Relaxed structures from a DFT study of N on C's site next to O on C's site in SiC (P63mc); 4H polytype, on the C site with 4 Si at 1.89 Å

They can include metastable forms, forms that only their symmetry keeps from distorting, and reference structures, such as a clean host or a free molecule. Many lattices were held, and may come from another functional. Learned potentials proposed many of the starting structures, and made any amorphous part.

A supercell with the defect (78 C, 1 N, 1 O and 80 Si atoms, charge +1), relaxed in r2SCAN:
160
Lattice="-6.1558 10.6622 0 7.6948 -2.6655 -10.0772 -12.3116 -5.3311 0" pbc="T T T"
Si -6.145 -5.314 -10.076
Si -3.08 -5.314 -10.075
Si 0.007 -5.339 -10.073
Si -4.614 -2.624 -10.056
Si -6.175 -0.01 -10.059
Si -4.611 2.65 -10.066
Si -1.493 2.687 -10.065
Si -3.071 5.324 -10.074
O -2.556 0.142 -8.463
N -1.387 2.725 -8.26
C -6.142 -5.298 -8.187
C -3.085 -5.286 -8.185
C -7.705 -2.663 -8.185
C 1.553 -2.674 -8.189
C 4.62 -2.662 -8.188
C -1.529 -2.642 -8.2
C -4.603 -2.546 -8.159
C -9.282 0.014 -8.193
C -6.307 0.005 -8.186
C 0.072 0.026 -8.209
C 3.105 0.001 -8.193
C -4.647 2.603 -8.196
C -10.787 2.684 -8.189
C -7.74 2.695 -8.192
C 1.554 2.673 -8.201
C -6.147 5.316 -8.186
C -3.067 5.287 -8.192
C -0.01 5.333 -8.194
Si -4.617 -6.199 -7.556
Si 0.019 -3.564 -7.558
Si -7.778 -0.894 -7.552
Si -1.394 -0.899 -7.592
Si 1.588 -0.89 -7.56
Si 4.634 -0.879 -7.554
Si -9.265 1.788 -7.558
Si -6.248 1.773 -7.565
Si 0.018 1.809 -7.591
Si 3.082 1.773 -7.558
Si -4.604 4.399 -7.554
Si -1.523 4.406 -7.588
Si -7.71 4.465 -7.557
Si 1.521 4.45 -7.563
Si -3.064 7.089 -7.556
Si -0.005 7.112 -7.558
Si -6.151 -3.514 -7.543
Si -3.092 -3.501 -7.546
Si -4.812 -0.767 -7.391
Si -3.555 1.29 -7.442
C -7.699 -6.225 -5.657
C -9.246 -3.559 -5.663
C -3.093 -3.543 -5.657
C -10.786 -0.89 -5.668
C -7.73 -0.895 -5.653
C -1.569 -0.878 -5.719
C 1.535 -0.892 -5.669
C -3.099 1.706 -5.679
C -12.319 1.771 -5.661
C -9.247 1.777 -5.661
C -6.179 1.76 -5.667
C -0.015 1.782 -5.704
C -10.778 4.445 -5.659
C -7.702 4.445 -5.665
C -4.619 4.419 -5.668
C -1.548 4.409 -5.698
C -6.158 7.105 -5.669
C -3.078 7.096 -5.663
C -6.172 -3.565 -5.648
C -4.69 -0.933 -5.538
Si -1.547 -2.67 -5.055
Si -0.007 0.009 -5.063
Si -1.557 2.639 -5.074
Si -3.079 5.314 -5.053
Si -6.162 -5.34 -5.027
Si -7.711 -2.671 -5.03
Si -4.646 -2.698 -4.99
Si -9.254 0 -5.034
Si -6.207 -0.009 -4.991
Si -3.114 -0.045 -4.996
Si 3.074 -0.002 -5.036
Si -4.635 2.644 -5.045
Si -10.78 2.666 -5.038
Si -7.706 2.665 -5.045
Si 1.529 2.668 -5.048
Si -9.238 5.338 -5.044
Si -6.156 5.324 -5.046
Si -0.011 5.319 -5.049
Si -4.616 7.992 -5.042
Si -1.541 7.992 -5.034
C -10.78 -2.664 -3.157
C -12.316 0.001 -3.155
C -0.005 0.004 -3.172
C -7.684 2.664 -3.159
C -4.609 2.651 -3.161
C -1.544 2.657 -3.173
C -9.226 5.343 -3.16
C -6.147 5.33 -3.161
C -3.072 5.324 -3.162
C -7.691 8.006 -3.166
C -4.613 7.998 -3.156
C -9.235 -5.33 -3.149
C -7.698 -2.672 -3.142
C -4.619 -2.689 -3.109
C -9.238 -0.001 -3.144
C -6.172 -0.002 -3.119
C -3.075 -0.018 -3.128
C -13.847 2.666 -3.139
C -10.762 2.67 -3.14
C -12.308 5.321 -3.126
Si -9.203 3.575 -2.55
Si -10.776 -4.439 -2.526
Si -7.695 -4.448 -2.512
Si -12.316 -1.773 -2.523
Si -9.236 -1.782 -2.52
Si -6.16 -1.787 -2.503
Si -3.076 -1.791 -2.504
Si -13.852 0.886 -2.519
Si -10.771 0.886 -2.528
Si -7.699 0.891 -2.511
Si -4.618 0.88 -2.512
Si -1.537 0.888 -2.52
Si -12.305 3.544 -2.507
Si -3.072 3.549 -2.529
Si -15.389 3.557 -2.518
Si -6.141 3.554 -2.534
Si -10.763 6.203 -2.492
Si -7.681 6.227 -2.534
Si -4.608 6.22 -2.529
Si -6.152 8.891 -2.531
C -9.166 3.592 -0.66
C -10.775 -4.427 -0.629
C -9.225 -1.779 -0.623
C -6.15 -1.785 -0.613
C -12.305 -1.745 -0.617
C -13.849 0.895 -0.623
C -10.747 0.903 -0.614
C -7.682 0.893 -0.62
C -4.608 0.888 -0.622
C -1.533 0.902 -0.625
C -12.275 3.526 -0.57
C -15.385 3.565 -0.625
C -6.123 3.562 -0.64
C -3.066 3.559 -0.633
C -13.841 6.209 -0.617
C -10.751 6.198 -0.585
C -7.672 6.234 -0.639
C -4.603 6.23 -0.633
C -9.227 8.883 -0.616
C -6.151 8.901 -0.635
Si -10.67 2.684 -0.126
Si -12.311 -5.318 -0.002
Si -15.386 0.003 0
Si -9.212 -0.006 -0.01
Si -6.142 -0.005 0
Si -3.069 0.003 0.001
Si -7.644 2.672 -0.025
Si -4.594 2.666 -0.005
Si -15.398 5.341 -0.003
Si -6.134 5.341 -0.014
Si -7.682 8.008 -0.005
Si -4.619 8.007 -0.004
